Relaxed crystal structures

Th2BI2 (R-3m), relaxed in r2SCAN+rVV10:
{"group": "R-3m", "cell": {"a": 4.066, "c": 32.598}, "sites": [["Th", "6c", 0, 0, 0.3775], ["B", "3a", 0, 0, 0], ["I", "6c", 0, 0, 0.2191]]}

Ni3GaTe2 (P63/mmc), relaxed in r2SCAN+rVV10:
{"group": "P6_3/mmc", "cell": {"a": 3.935, "c": 16.152}, "sites": [["Ni", "2c", "1/3", "2/3", 0.25], ["Ni", "4e", 0, 0, 0.1695], ["Ga", "2d", "1/3", "2/3", 0.75], ["Te", "4f", "1/3", "2/3", 0.0953]]}

Cs2Pd2Sn (R-3m), relaxed in r2SCAN+rVV10:
{"group": "R-3m", "cell": {"a": 4.632, "c": 33.722}, "sites": [["Cs", "6c", 0, 0, 0.4223], ["Pd", "6c", 0, 0, 0.3217], ["Sn", "3a", 0, 0, 0]]}

ScBr (R-3m), relaxed in r2SCAN+rVV10:
{"group": "R-3m", "cell": {"a": 3.574, "c": 27.938}, "sites": [["Sc", "6c", 0, 0, 0.2112], ["Br", "6c", 0, 0, 0.3918]]}

Ba2PdZn (R3m), relaxed in r2SCAN+rVV10:
{"group": "R3m", "cell": {"a": 4.526, "c": 25.077}, "sites": [["Ba", "3a", 0, 0, 0], ["Ba", "3a", 0, 0, 0.169], ["Pd", "3a", 0, 0, 0.4174], ["Zn", "3a", 0, 0, 0.7512]]}

Ba2PdZn (Amm2), relaxed in r2SCAN+rVV10:
{"group": "Amm2", "cell": {"a": 4.604, "b": 4.639, "c": 12.293}, "sites": [["Ba", "2a", 0, 0, 0.14], ["Ba", "2b", 0.5, 0, 0.8623], ["Pd", "2a", 0, 0, 0.4544], ["Zn", "2b", 0.5, 0, 0.5557]]}
